Relaxed structures from a DFT study of GeH4 adsorbed on fluorinated monoclinic ZrO2(-111), with 18.0 F per nm²

They can include metastable forms and reference structures, such as a clean host or a free molecule. Learned potentials proposed many of the starting structures, and made any amorphous part.

A slab (F48GeH4O48Zr36), relaxed in r2SCAN+rVV10 with the first 48 atoms held:
137
Lattice="11.9703 0 0 -4.9808 11.1149 0 0 0 28" pbc="T T F"
F 9.416 1.998 5.005
F 3.769 5.708 5.004
F -1.879 9.416 5
F 6.556 1.361 5.582
F 0.907 5.067 5.582
F 7.224 8.771 5.582
F 2.499 2.95 5.812
F 8.819 6.657 5.812
F 3.168 10.36 5.813
F -0.054 2.424 5.918
F 6.268 6.127 5.92
F 0.618 9.832 5.919
F 1.662 0.015 6.116
F 7.983 3.722 6.116
F 2.332 7.427 6.116
F 10.669 0.321 6.457
F 5.018 4.027 6.457
F -0.633 7.733 6.457
Zr 9.733 2.516 6.792
Zr 4.082 6.221 6.792
Zr -1.568 9.925 6.79
O 4.276 0.652 6.855
O -1.375 4.358 6.854
O 4.945 8.062 6.856
Zr 6.382 0.217 7.083
Zr 0.731 3.923 7.081
Zr 7.05 7.628 7.082
Zr 3.832 2.529 7.253
Zr -1.818 6.235 7.253
Zr 4.502 9.94 7.253
F 8.421 0.907 7.529
F 2.77 4.612 7.528
F -2.88 8.319 7.529
Zr 0.495 0.382 7.725
Zr 6.815 4.087 7.724
Zr 1.165 7.793 7.724
F 1.828 2.098 7.913
F 8.149 5.802 7.914
F 2.499 9.507 7.915
O 5.924 2.207 7.965
O 0.273 5.912 7.965
O 6.593 9.617 7.966
O -0.662 2.122 8.224
O 5.658 5.827 8.225
O 0.008 9.533 8.225
O 8.57 3.279 8.473
O 2.92 6.984 8.473
O -2.73 10.69 8.473
O 3.852 2.962 9.197
O -1.799 6.674 9.196
O 4.521 10.375 9.208
O 6.663 0.242 9.525
O 1.004 3.945 9.507
O 7.322 7.656 9.515
O 0.222 0.289 9.841
O 6.545 3.99 9.84
O 0.894 7.701 9.839
Zr 5.558 2.019 10.128
Zr -0.094 5.724 10.123
Zr 6.223 9.433 10.139
O 4.253 0.462 10.309
Zr -0.284 2.363 10.334
O -1.401 4.167 10.299
Zr 6.036 6.068 10.333
O 4.921 7.872 10.322
Zr 0.389 9.774 10.339
Zr 8.609 3.542 10.54
Zr 2.954 7.241 10.542
Zr -2.693 10.951 10.544
O 9.722 1.736 10.567
O 4.069 5.44 10.556
O -1.576 9.148 10.567
Zr 2.769 3.883 10.745
Zr -2.879 7.589 10.745
Zr 8.428 0.173 10.77
O 1.78 1.909 11.031
O 8.095 5.616 11.027
O 2.455 9.312 11.04
O 7.325 1.955 11.384
O 1.664 5.66 11.361
O -3.976 9.371 11.369
O 4.478 2.939 11.677
O -1.176 6.633 11.677
O 5.143 10.341 11.716
O -0.246 2.643 12.399
O 6.058 6.31 12.404
O 0.426 10.041 12.404
O 8.99 3.805 12.648
O 2.663 0.088 12.661
O 3.316 7.454 12.656
O 2.402 3.702 12.898
O -3.247 7.394 12.893
O 3.068 11.092 12.931
F 0.176 0.118 12.956
F 6.502 3.803 12.97
F 0.84 7.511 12.962
Zr 1.512 1.827 13.14
Zr 7.83 5.527 13.141
Zr 2.18 9.218 13.142
F 6.247 8.666 13.347
F 5.54 1.294 13.352
F -0.096 4.99 13.358
Zr 4.489 3.371 13.627
Zr -1.16 7.065 13.623
Zr 5.185 10.776 13.675
Zr 7.596 1.978 13.765
Zr 1.95 5.69 13.789
Zr -3.686 9.382 13.791
O 9.7 1.553 13.958
O 4.05 5.249 14.032
O -1.574 8.951 13.983
Zr -1.414 3.394 14.088
Zr 4.912 7.086 14.091
Zr -0.736 10.801 14.105
F 3.291 1.883 14.431
F -2.352 5.575 14.432
F 3.999 9.223 14.37
F 0.331 2.16 14.751
F 6.67 5.893 14.758
F 1.024 9.59 14.76
F 8.396 3.449 14.96
F 2.736 7.172 14.977
F 6.636 10.296 15.029
F -2.849 10.846 14.986
F 5.808 2.977 15.074
F 0.182 6.653 15.065
F 7.35 0.869 15.284
F 1.771 4.529 15.282
F 8.172 8.198 15.279
F 4.585 0.206 15.889
F -1.098 3.875 15.888
F 5.242 7.622 15.88
H 9.61 0.021 16.043
H 3.014 9.61 17.107
Ge 4.124 10.599 17.398
H 5.312 9.949 18.078
H 8.6 0.698 18.153

A slab (F48GeH4O48Zr36), relaxed in r2SCAN+rVV10 with the first 48 atoms held:
137
Lattice="11.9703 0 0 -4.9808 11.1149 0 0 0 28" pbc="T T F"
F 9.416 1.998 5.005
F 3.769 5.708 5.004
F -1.879 9.416 5
F 6.556 1.361 5.582
F 0.907 5.067 5.582
F 7.224 8.771 5.582
F 2.499 2.95 5.812
F 8.819 6.657 5.812
F 3.168 10.36 5.813
F -0.054 2.424 5.918
F 6.268 6.127 5.92
F 0.618 9.832 5.919
F 1.662 0.015 6.116
F 7.983 3.722 6.116
F 2.332 7.427 6.116
F 10.669 0.321 6.457
F 5.018 4.027 6.457
F -0.633 7.733 6.457
Zr 9.733 2.516 6.792
Zr 4.082 6.221 6.792
Zr -1.568 9.925 6.79
O 4.276 0.652 6.855
O -1.375 4.358 6.854
O 4.945 8.062 6.856
Zr 6.382 0.217 7.083
Zr 0.731 3.923 7.081
Zr 7.05 7.628 7.082
Zr 3.832 2.529 7.253
Zr -1.818 6.235 7.253
Zr 4.502 9.94 7.253
F 8.421 0.907 7.529
F 2.77 4.612 7.528
F -2.88 8.319 7.529
Zr 0.495 0.382 7.725
Zr 6.815 4.087 7.724
Zr 1.165 7.793 7.724
F 1.828 2.098 7.913
F 8.149 5.802 7.914
F 2.499 9.507 7.915
O 5.924 2.207 7.965
O 0.273 5.912 7.965
O 6.593 9.617 7.966
O -0.662 2.122 8.224
O 5.658 5.827 8.225
O 0.008 9.533 8.225
O 8.57 3.279 8.473
O 2.92 6.984 8.473
O -2.73 10.69 8.473
O 3.852 2.962 9.197
O -1.799 6.674 9.196
O 4.521 10.375 9.208
O 6.663 0.243 9.525
O 1.004 3.944 9.507
O 7.322 7.657 9.515
O 0.223 0.289 9.841
O 6.545 3.99 9.84
O 0.894 7.701 9.839
Zr 5.558 2.02 10.128
Zr -0.094 5.724 10.123
Zr 6.223 9.434 10.139
O 4.252 0.463 10.31
Zr -0.284 2.363 10.335
O -1.401 4.167 10.298
Zr 6.036 6.068 10.333
O 4.921 7.872 10.321
Zr 0.389 9.774 10.339
Zr 8.609 3.543 10.54
Zr 2.954 7.241 10.542
Zr -2.693 10.951 10.544
O 9.722 1.736 10.567
O 4.069 5.439 10.556
O -1.576 9.148 10.567
Zr 2.77 3.883 10.745
Zr -2.879 7.589 10.745
Zr 8.429 0.174 10.771
O 1.78 1.909 11.031
O 8.095 5.616 11.027
O 2.455 9.312 11.039
O 7.325 1.956 11.384
O 1.664 5.66 11.36
O -3.976 9.371 11.369
O 4.478 2.94 11.677
O -1.175 6.633 11.677
O 5.143 10.341 11.716
O -0.245 2.644 12.399
O 6.058 6.311 12.404
O 0.426 10.041 12.404
O 8.99 3.807 12.648
O 2.662 0.087 12.661
O 3.316 7.453 12.655
O 2.402 3.702 12.898
O -3.247 7.394 12.893
O 3.068 11.092 12.931
F 0.175 0.119 12.955
F 6.502 3.803 12.971
F 0.84 7.511 12.964
Zr 1.512 1.827 13.14
Zr 7.83 5.527 13.141
Zr 2.18 9.218 13.141
F 6.248 8.666 13.348
F 5.54 1.294 13.352
F -0.096 4.991 13.358
Zr 4.488 3.371 13.627
Zr -1.16 7.066 13.623
Zr 5.186 10.777 13.675
Zr 7.596 1.978 13.765
Zr 1.95 5.691 13.789
Zr -3.684 9.384 13.79
O 9.7 1.554 13.955
O 4.049 5.25 14.031
O -1.573 8.952 13.983
Zr -1.414 3.395 14.088
Zr 4.911 7.087 14.092
Zr -0.735 10.801 14.107
F 3.291 1.882 14.431
F -2.352 5.575 14.433
F 4 9.221 14.367
F 0.332 2.161 14.751
F 6.669 5.896 14.758
F 1.026 9.593 14.76
F 8.395 3.449 14.96
F 2.734 7.174 14.977
F 6.638 10.297 15.029
F -2.848 10.846 14.987
F 5.805 2.977 15.075
F 0.181 6.655 15.066
F 7.349 0.87 15.284
F 1.771 4.531 15.283
F 8.173 8.2 15.278
F 4.585 0.205 15.891
F -1.101 3.871 15.89
F 5.238 7.622 15.883
H 9.6 0.014 16.02
H 3.025 9.602 17.108
Ge 4.139 10.591 17.384
H 5.34 9.94 18.038
H 8.629 0.691 18.146

A slab (F48GeH4O48Zr36), relaxed in r2SCAN+rVV10 with the first 48 atoms held:
137
Lattice="11.9703 0 0 -4.9808 11.1149 0 0 0 28" pbc="T T F"
F 9.416 1.998 5.005
F 3.769 5.708 5.004
F -1.879 9.416 5
F 6.556 1.361 5.582
F 0.907 5.067 5.582
F 7.224 8.771 5.582
F 2.499 2.95 5.812
F 8.819 6.657 5.812
F 3.168 10.36 5.813
F -0.054 2.424 5.918
F 6.268 6.127 5.92
F 0.618 9.832 5.919
F 1.662 0.015 6.116
F 7.983 3.722 6.116
F 2.332 7.427 6.116
F 10.669 0.321 6.457
F 5.018 4.027 6.457
F -0.633 7.733 6.457
Zr 9.733 2.516 6.792
Zr 4.082 6.221 6.792
Zr -1.568 9.925 6.79
O 4.276 0.652 6.855
O -1.375 4.358 6.854
O 4.945 8.062 6.856
Zr 6.382 0.217 7.083
Zr 0.731 3.923 7.081
Zr 7.05 7.628 7.082
Zr 3.832 2.529 7.253
Zr -1.818 6.235 7.253
Zr 4.502 9.94 7.253
F 8.421 0.907 7.529
F 2.77 4.612 7.528
F -2.88 8.319 7.529
Zr 0.495 0.382 7.725
Zr 6.815 4.087 7.724
Zr 1.165 7.793 7.724
F 1.828 2.098 7.913
F 8.149 5.802 7.914
F 2.499 9.507 7.915
O 5.924 2.207 7.965
O 0.273 5.912 7.965
O 6.593 9.617 7.966
O -0.662 2.122 8.224
O 5.658 5.827 8.225
O 0.008 9.533 8.225
O 8.57 3.279 8.473
O 2.92 6.984 8.473
O -2.73 10.69 8.473
O 3.852 2.965 9.207
O -1.798 6.668 9.197
O 4.521 10.379 9.196
O 6.652 0.247 9.514
O 1.012 3.947 9.525
O 7.324 7.649 9.508
O 0.224 0.291 9.839
O 6.542 3.994 9.841
O 0.895 7.696 9.839
Zr 5.553 2.024 10.138
Zr -0.092 5.725 10.128
Zr 6.226 9.429 10.123
O 4.251 0.462 10.321
Zr -0.281 2.365 10.339
O -1.399 4.168 10.308
Zr 6.037 6.067 10.335
O 4.919 7.871 10.3
Zr 0.385 9.774 10.334
Zr 8.608 3.542 10.544
Zr 2.959 7.247 10.54
Zr -2.696 10.945 10.542
O 9.725 1.739 10.567
O 4.072 5.441 10.569
O -1.581 9.144 10.556
Zr 8.422 0.18 10.745
Zr -2.88 7.588 10.745
Zr 2.778 3.878 10.771
O 1.786 1.903 11.039
O 8.1 5.613 11.032
O 2.445 9.321 11.027
O 7.324 1.962 11.368
O 1.675 5.661 11.383
O -3.986 9.364 11.36
O 4.472 2.929 11.716
O -1.171 6.644 11.677
O 5.144 10.339 11.676
O -0.243 2.634 12.403
O 6.076 6.352 12.4
O 0.409 10.02 12.403
O 3.338 7.508 12.65
O 2.644 0.042 12.655
O 8.982 3.791 12.662
O 2.399 3.684 12.934
O -3.247 7.406 12.897
O 3.074 11.102 12.892
F 0.169 0.103 12.962
F 6.495 3.826 12.95
F 0.853 7.509 12.97
Zr 1.511 1.808 13.14
Zr 7.833 5.532 13.141
Zr 2.18 9.235 13.14
F 5.58 1.26 13.354
F -0.105 5 13.356
F 6.224 8.699 13.355
Zr -1.16 7.077 13.627
Zr 5.16 10.772 13.623
Zr 4.516 3.365 13.675
Zr 7.619 1.978 13.789
Zr 1.951 5.686 13.765
Zr -3.7 9.396 13.787
O 9.729 1.544 13.984
O 4.055 5.258 13.96
O -1.599 8.955 14.028
Zr -1.403 3.393 14.108
Zr 4.909 7.101 14.085
Zr -0.739 10.793 14.095
F 3.329 1.805 14.364
F -2.357 5.588 14.431
F 3.966 9.282 14.43
F 0.359 2.188 14.76
F 6.65 5.861 14.754
F 1.021 9.6 14.757
F 5.974 2.901 15.029
F 8.455 3.439 14.988
F 2.753 7.153 14.965
F -2.916 10.875 14.977
F 0.158 6.688 15.075
F 6.502 10.36 15.065
F 7.504 0.795 15.278
F 1.709 4.587 15.292
F 8.093 8.234 15.28
F 4.569 0.203 15.884
F -1.063 3.914 15.891
F 5.24 7.601 15.879
H 3.834 3.476 15.989
H 4.019 5.545 17.279
Ge 3.919 4.038 17.418
H 5.161 3.441 18.049
H 2.644 3.609 18.112
